Relaxed surfaces of SnSe2Tl2 (R-3m)

Miller indices refer to the conventional cell with roughly a = 4.3 Å, c = 28.6 Å. A slab's termination, or an adsorbate's site, needn't be the most stable one. Unless it was free, the lattice is the bulk crystal's, which may come from another functional.

A (0001) slab (4 Se, 2 Sn and 4 Tl atoms), relaxed in r2SCAN+rVV10:
10
Lattice="4.3208 0 0 -2.1604 3.7419 0 0 0 30.2168" pbc="T T F"
Tl 0 0 7.143
Se 2.16 1.247 8.875
Sn 0 2.495 10.539
Se 0 0 12.206
Tl 2.16 1.247 13.897
Tl 0 2.495 16.319
Se 0 0 18.011
Sn 2.16 1.247 19.677
Se 0 2.495 21.342
Tl 0 0 23.074

A (01-18) slab (12 Se, 6 Sn and 12 Tl atoms), relaxed in r2SCAN+rVV10:
30
Lattice="4.3208 0 0 0 13.5183 0 0 0 28.5996" pbc="T T F"
Tl 0 3.809 7.324
Se 2.16 5.88 7.82
Sn 0 7.907 8.154
Se 2.16 10.025 8.505
Tl 0 11.997 8.707
Tl 2.16 1.265 9.641
Se 0 3.304 10.306
Sn 2.16 5.309 10.549
Se 0 7.426 10.855
Tl 2.16 9.496 11.357
Tl 0 12.016 12.095
Se 2.16 0.53 12.536
Sn 0 2.517 13.121
Se 2.16 4.498 13.686
Tl 0 6.555 13.867
Tl 2.16 9.14 14.732
Se 0 11.198 14.913
Sn 2.16 13.179 15.479
Se 0 1.647 16.063
Tl 2.16 3.68 16.504
Tl 0 6.2 17.243
Se 2.16 8.27 17.745
Sn 0 10.386 18.05
Se 2.16 12.392 18.293
Tl 0 0.913 18.959
Tl 2.16 3.698 19.893
Se 0 5.671 20.094
Sn 2.16 7.789 20.445
Se 0 9.815 20.78
Tl 2.16 11.886 21.275

A (01-15) slab (10 Se, 5 Sn and 10 Tl atoms), relaxed in r2SCAN+rVV10:
25
Lattice="4.3208 0 0 2.1604 11.0484 0 0 0 27.0933" pbc="T T F"
Sn 2.16 2.468 7.438
Tl 2.16 6.578 7.389
Se 4.321 0.468 7.504
Se 4.321 4.624 7.529
Tl 4.321 9.399 7.458
Se 2.16 2.44 10.183
Sn 4.321 0.348 10.307
Tl 4.321 4.58 10.415
Se 4.321 9.33 10.511
Tl 2.16 7.25 10.66
Tl 2.16 2.52 13.255
Se 4.321 0.457 13.499
Sn 4.321 9.423 13.547
Se 2.16 7.342 13.594
Tl 4.321 5.278 13.838
Tl 4.321 0.548 16.433
Se 4.321 9.517 16.583
Tl 2.16 3.219 16.678
Sn 2.16 7.45 16.786
Se 4.321 5.358 16.911
Se 2.16 3.174 19.564
Se 2.16 7.33 19.589
Tl 4.321 9.448 19.635
Tl 4.321 1.221 19.704
Sn 4.321 5.331 19.655

A (0 1 -1 11) slab (12 Se, 6 Sn and 12 Tl atoms), relaxed in r2SCAN+rVV10:
30
Lattice="4.3208 0 0 2.1604 16.4749 0 0 0 27.5723" pbc="T T F"
Tl 4.321 3.09 7.231
Se 2.16 5.041 8.121
Sn 4.321 6.928 8.81
Tl 2.16 0.012 9.232
Se 2.16 9.018 9.398
Se 4.321 1.992 10.037
Tl 4.321 10.868 10.058
Sn 2.16 3.931 10.691
Tl 2.16 13.57 11.132
Se 4.321 5.951 11.399
Tl 2.16 7.983 12.143
Se 4.321 15.527 12.075
Sn 4.321 0.915 12.84
Tl 4.321 10.364 13.334
Se 2.16 2.845 13.74
Se 2.16 12.3 13.832
Tl 4.321 4.781 14.238
Sn 4.321 14.23 14.733
Tl 2.16 7.162 15.429
Se 2.16 16.093 15.497
Se 4.321 9.194 16.173
Tl 2.16 1.575 16.44
Sn 2.16 11.215 16.881
Tl 4.321 4.278 17.514
Se 4.321 13.153 17.536
Se 2.16 6.127 18.175
Tl 2.16 15.133 18.34
Sn 4.321 8.217 18.763
Se 2.16 10.105 19.451
Tl 4.321 12.055 20.342
